Relaxed structures from a DFT study of the reaction Si2H6(g) + H* → Si2H5* + H2(g) (exchange with a surface group; the molecule's Si atom gives one of its own H atoms to the leaving group, and takes the surface's) at a surface Si atom at a step's edge on H-covered Si(001)-2×1 with unrebonded SB steps

They can include metastable forms and reference structures, such as a clean host or a free molecule. Learned potentials proposed many of the starting structures, and made any amorphous part.

A slab (H104Si206), relaxed in r2SCAN+rVV10 with the first 128 atoms held:
310
Lattice="15.3748 0 0 0 30.7495 0 0 0 27.5" pbc="T T F"
H 1.922 0.789 6
H 5.766 0.789 6
H 9.609 0.789 6
H 13.453 0.789 6
H 1.922 3.055 6
H 5.766 3.055 6
H 9.609 3.055 6
H 13.453 3.055 6
H 1.922 4.633 6
H 5.766 4.633 6
H 9.609 4.633 6
H 13.453 4.633 6
H 1.922 6.899 6
H 5.766 6.899 6
H 9.609 6.899 6
H 13.453 6.899 6
H 1.922 8.476 6
H 5.766 8.476 6
H 9.609 8.476 6
H 13.453 8.476 6
H 1.922 10.742 6
H 5.766 10.742 6
H 9.609 10.742 6
H 13.453 10.742 6
H 1.922 12.32 6
H 5.766 12.32 6
H 9.609 12.32 6
H 13.453 12.32 6
H 1.922 14.586 6
H 5.766 14.586 6
H 9.609 14.586 6
H 13.453 14.586 6
H 1.922 16.164 6
H 5.766 16.164 6
H 9.609 16.164 6
H 13.453 16.164 6
H 1.922 18.43 6
H 5.766 18.43 6
H 9.609 18.43 6
H 13.453 18.43 6
H 1.922 20.007 6
H 5.766 20.007 6
H 9.609 20.007 6
H 13.453 20.007 6
H 1.922 22.273 6
H 5.766 22.273 6
H 9.609 22.273 6
H 13.453 22.273 6
H 1.922 23.851 6
H 5.766 23.851 6
H 9.609 23.851 6
H 13.453 23.851 6
H 1.922 26.117 6
H 5.766 26.117 6
H 9.609 26.117 6
H 13.453 26.117 6
H 1.922 27.695 6
H 5.766 27.695 6
H 9.609 27.695 6
H 13.453 27.695 6
H 1.922 29.961 6
H 5.766 29.961 6
H 9.609 29.961 6
H 13.453 29.961 6
Si 1.922 1.922 6.968
Si 5.766 1.922 6.968
Si 9.609 1.922 6.968
Si 13.453 1.922 6.968
Si 1.922 5.766 6.968
Si 5.766 5.766 6.968
Si 9.609 5.766 6.968
Si 13.453 5.766 6.968
Si 1.922 9.609 6.968
Si 5.766 9.609 6.968
Si 9.609 9.609 6.968
Si 13.453 9.609 6.968
Si 1.922 13.453 6.968
Si 5.766 13.453 6.968
Si 9.609 13.453 6.968
Si 13.453 13.453 6.968
Si 1.922 17.297 6.968
Si 5.766 17.297 6.968
Si 9.609 17.297 6.968
Si 13.453 17.297 6.968
Si 1.922 21.14 6.968
Si 5.766 21.14 6.968
Si 9.609 21.14 6.968
Si 13.453 21.14 6.968
Si 1.922 24.984 6.968
Si 5.766 24.984 6.968
Si 9.609 24.984 6.968
Si 13.453 24.984 6.968
Si 1.922 28.828 6.968
Si 5.766 28.828 6.968
Si 9.609 28.828 6.968
Si 13.453 28.828 6.968
Si 0 1.922 8.327
Si 3.844 1.922 8.327
Si 7.687 1.922 8.327
Si 11.531 1.922 8.327
Si 0 5.766 8.327
Si 3.844 5.766 8.327
Si 7.687 5.766 8.327
Si 11.531 5.766 8.327
Si 0 9.609 8.327
Si 3.844 9.609 8.327
Si 7.687 9.609 8.327
Si 11.531 9.609 8.327
Si 0 13.453 8.327
Si 3.844 13.453 8.327
Si 7.687 13.453 8.327
Si 11.531 13.453 8.327
Si 0 17.297 8.327
Si 3.844 17.297 8.327
Si 7.687 17.297 8.327
Si 11.531 17.297 8.327
Si 0 21.14 8.327
Si 3.844 21.14 8.327
Si 7.687 21.14 8.327
Si 11.531 21.14 8.327
Si 0 24.984 8.327
Si 3.844 24.984 8.327
Si 7.687 24.984 8.327
Si 11.531 24.984 8.327
Si 0 28.828 8.327
Si 3.844 28.828 8.327
Si 7.687 28.828 8.327
Si 11.531 28.828 8.327
Si 0 0.002 9.624
Si 3.843 0.001 9.624
Si 7.688 0.001 9.624
Si 11.532 0.001 9.624
Si 0.002 7.686 9.625
Si 3.844 7.686 9.624
Si 7.688 7.685 9.624
Si 11.536 7.685 9.621
Si 0.002 3.843 9.744
Si 3.839 3.84 9.739
Si 7.689 3.841 9.742
Si 11.537 3.84 9.739
Si 3.868 11.513 9.724
Si 7.67 11.513 9.722
Si 11.541 11.514 9.723
Si 15.358 11.513 9.718
Si 3.859 15.373 9.685
Si 7.667 15.37 9.691
Si 11.541 15.368 9.694
Si 15.351 15.371 9.688
Si 3.876 19.221 9.679
Si 7.653 19.22 9.68
Si 11.569 19.222 9.677
Si 15.342 19.22 9.681
Si 3.864 23.066 9.685
Si 7.667 23.066 9.686
Si 11.553 23.066 9.685
Si 15.355 23.066 9.686
Si 3.861 26.924 9.714
Si 7.67 26.924 9.714
Si 11.549 26.924 9.713
Si 15.359 26.924 9.714
Si 1.922 0.02 10.932
Si 5.766 0.003 10.931
Si 9.61 0.016 10.931
Si 13.453 0.006 10.932
Si 1.924 7.667 10.933
Si 5.765 7.677 10.932
Si 9.615 7.654 10.925
Si 13.455 7.681 10.933
Si 9.614 19.227 10.942
Si 1.919 15.329 10.996
Si 9.6 15.311 11.018
Si 1.922 19.221 10.953
Si 1.922 23.111 10.994
Si 9.611 23.113 10.99
Si 9.61 26.995 11.049
Si 5.759 3.829 11.137
Si 9.618 3.826 11.138
Si 13.456 3.841 11.15
Si 1.924 11.443 11.057
Si 9.601 11.436 11.072
Si 13.45 11.518 11.145
Si 5.76 15.393 11.097
Si 13.447 15.387 11.101
Si 5.762 19.228 11.12
Si 13.455 19.225 11.122
Si 5.765 23.056 11.098
Si 13.454 23.055 11.098
Si 5.765 26.92 11.139
Si 13.454 26.921 11.138
Si 1.922 26.995 11.051
Si 1.922 3.842 11.152
Si 5.774 11.517 11.163
Si 1.919 13.385 12.338
Si 1.921 17.29 12.267
Si 9.616 17.299 12.254
Si 1.922 21.153 12.267
Si 9.611 21.157 12.264
Si 1.923 25.056 12.334
Si 9.611 25.058 12.33
Si 1.922 1.83 12.416
Si 5.765 1.821 12.408
Si 9.611 1.825 12.413
Si 13.454 1.824 12.411
Si 5.754 5.84 12.389
Si 9.627 5.831 12.392
Si 1.923 5.854 12.415
Si 13.457 5.859 12.409
Si 1.927 9.485 12.403
Si 5.777 9.487 12.426
Si 9.611 9.464 12.403
Si 13.454 9.5 12.412
Si 9.589 13.362 12.384
Si 1.922 28.949 12.399
Si 5.766 28.934 12.408
Si 9.61 28.947 12.4
Si 13.454 28.935 12.407
Si 5.762 13.501 12.506
Si 13.444 13.484 12.5
Si 5.76 17.308 12.513
Si 13.455 17.303 12.516
Si 13.454 21.148 12.52
Si 5.765 21.151 12.52
Si 5.766 24.96 12.495
Si 13.455 24.959 12.494
Si 0 1.21 13.629
Si 3.844 1.209 13.628
Si 7.687 1.211 13.625
Si 11.533 1.208 13.628
Si 7.692 6.401 13.587
Si 0.001 6.475 13.628
Si 3.848 6.466 13.626
Si 11.533 6.464 13.625
Si 7.7 8.792 13.604
Si 0.004 8.886 13.625
Si 3.847 8.878 13.631
Si 11.533 8.875 13.627
Si 0.001 29.548 13.624
Si 3.844 29.547 13.624
Si 7.689 29.548 13.623
Si 11.532 29.547 13.623
Si 7.8 17.369 13.73
Si 0.065 13.486 13.77
Si 3.768 13.49 13.777
Si 7.731 13.546 13.821
Si 11.459 13.489 13.791
Si 0.109 17.304 13.758
Si 3.731 17.305 13.76
Si 11.423 17.319 13.752
Si 0.111 21.144 13.76
Si 3.733 21.144 13.761
Si 7.8 21.172 13.756
Si 11.422 21.153 13.758
Si 0.072 24.96 13.767
Si 3.773 24.961 13.768
Si 7.76 24.978 13.764
Si 11.462 24.966 13.764
H 0.082 12.27 14.644
H 0.089 26.179 14.638
H 3.756 26.179 14.638
H 7.777 26.206 14.621
H 11.444 26.187 14.631
H 3.756 12.274 14.651
H 11.465 12.288 14.685
H 3.849 1.739 15.024
H 7.684 1.74 15.021
H 11.533 1.738 15.024
H 15.372 1.739 15.025
H -0.001 5.945 15.024
H 3.855 5.931 15.02
H 7.69 5.883 14.987
H 11.531 5.928 15.019
H 7.739 9.188 15.035
H 0.01 9.414 15.021
H 3.836 9.404 15.028
H 11.52 9.404 15.023
Si 0.709 15.395 14.995
Si 3.119 15.399 15
Si 10.816 15.418 14.991
Si 8.41 15.486 14.961
Si 0.717 19.224 14.978
Si 3.125 19.225 14.979
Si 10.814 19.236 14.976
Si 8.408 19.261 14.974
Si 0.716 23.054 14.996
Si 3.128 23.054 14.996
Si 8.406 23.077 14.995
Si 10.817 23.063 14.994
H 0.008 29.018 15.019
H 3.836 29.017 15.019
H 7.696 29.021 15.019
H 11.525 29.017 15.019
H 6.364 11.069 15.224
Si 7.457 12.015 15.579
H 8.705 11.248 15.845
H 0.171 15.417 16.387
H 3.647 15.426 16.395
H 11.336 15.445 16.39
H 7.871 15.522 16.351
H 0.18 19.222 16.371
H 3.661 19.222 16.372
H 7.863 19.236 16.363
H 11.352 19.231 16.368
H 0.18 23.034 16.388
H 3.663 23.034 16.389
H 7.868 23.046 16.387
H 11.354 23.041 16.387
H 5.667 13.998 17.309
Si 6.778 13.047 17.569
H 7.895 13.773 18.223
H 6.294 11.991 18.497
